Relaxed surfaces of SnS4Li4 (I222)

Miller indices refer to the conventional cell with roughly a = 5.8 Å, b = 5.8 Å, c = 32.6 Å. A slab's termination, or an adsorbate's site, needn't be the most stable one. Unless it was free, the lattice is the bulk crystal's, which may come from another functional.

A (001) slab (12 Li, 12 S and 3 Sn atoms), relaxed in r2SCAN+rVV10 with the first 13 atoms held:
27
Lattice="5.759 0 0 0 5.7765 0 0 0 30.3989" pbc="T T F"
S 4.21 1.46 11.394
S 1.549 4.317 11.394
Li 0 2.888 12.845
Li 2.879 0 13.015
Li 2.879 2.888 13.053
S 1.369 1.42 14.065
S 4.39 4.357 14.065
Sn 0 0 15.551
Li 2.879 2.888 15.754
S 4.362 1.383 16.843
S 1.397 4.393 16.843
Li 0 2.888 18.121
Li 2.879 0 18.153
Li 0 2.888 7.976
S 1.561 1.384 8.637
S 4.198 4.392 8.637
Li 2.879 0 10.016
Sn 2.879 2.888 9.963
Li 0 0 10.124
S 1.462 1.57 19.493
S 4.297 4.206 19.493
Li 0 0 20.578
Sn 2.879 2.888 20.91
Li 0 2.888 20.995
S 4.325 1.474 22.205
S 1.434 4.303 22.205
Li 0 0 23.277

A (001) slab (12 Li, 12 S and 3 Sn atoms), relaxed in r2SCAN+rVV10:
27
Lattice="5.759 0 0 0 5.7765 0 0 0 30.5374" pbc="T T F"
Li 0 2.888 7.665
S 1.468 1.293 8.381
S 4.291 4.484 8.381
Li 2.879 2.888 9.527
Sn 0 0 9.692
S 4.397 1.43 11.189
S 1.362 4.347 11.189
Li 2.879 0 12.223
Li 2.879 2.888 12.207
Li 0 2.888 12.426
S 1.551 1.459 13.866
S 4.208 4.318 13.866
Li 0 0 15.269
Li 2.879 0 15.269
Sn 2.879 2.888 15.269
S 4.208 1.459 16.671
S 1.551 4.318 16.671
Li 0 2.888 18.111
Li 2.879 0 18.314
Li 2.879 2.888 18.33
S 1.362 1.43 19.348
S 4.397 4.347 19.348
Sn 0 0 20.846
Li 2.879 2.888 21.011
S 4.291 1.293 22.156
S 1.468 4.484 22.156
Li 0 2.888 22.873

A (001) slab (24 Li, 24 S and 6 Sn atoms), relaxed in r2SCAN+rVV10 with the first 29 atoms held:
54
Lattice="5.759 0 0 0 5.7765 0 0 0 46.6882" pbc="T T F"
Sn 0 0 15.551
Li 2.879 2.888 15.754
S 4.362 1.383 16.843
S 1.397 4.393 16.843
Li 0 2.888 18.121
Li 2.879 0 18.153
S 1.483 1.505 19.431
S 4.276 4.272 19.431
Li 0 0 20.52
Sn 2.879 2.888 20.723
S 4.249 1.469 22.209
S 1.51 4.308 22.209
Li 0 0 23.221
Li 0 2.888 23.259
Li 2.879 0 23.429
S 1.331 1.428 24.88
S 4.428 4.348 24.88
Sn 0 0 26.282
Li 0 2.888 26.282
Li 2.879 2.888 26.282
S 4.428 1.428 27.684
S 1.331 4.348 27.684
Li 2.879 0 29.134
Li 0 0 29.342
Li 0 2.888 29.304
S 1.51 1.469 30.354
S 4.249 4.308 30.354
Sn 2.879 2.888 31.84
Li 0 0 32.043
Li 0 2.888 7.974
S 1.554 1.374 8.631
S 4.205 4.403 8.631
Sn 2.879 2.888 9.936
Li 2.879 0 10.025
Li 0 0 10.157
S 4.196 1.489 11.393
S 1.563 4.287 11.393
Li 0 2.888 12.844
Li 2.879 0 13.015
Li 2.879 2.888 13.043
S 1.367 1.417 14.062
S 4.392 4.36 14.062
S 4.298 1.527 33.133
S 1.461 4.249 33.133
Li 2.879 0 34.312
Li 0 2.888 34.543
S 1.431 1.303 35.76
S 4.328 4.473 35.76
Li 2.879 2.888 36.844
Sn 0 0 37.175
Li 2.879 0 37.264
S 4.317 1.42 38.47
S 1.442 4.357 38.47
Li 2.879 2.888 39.541
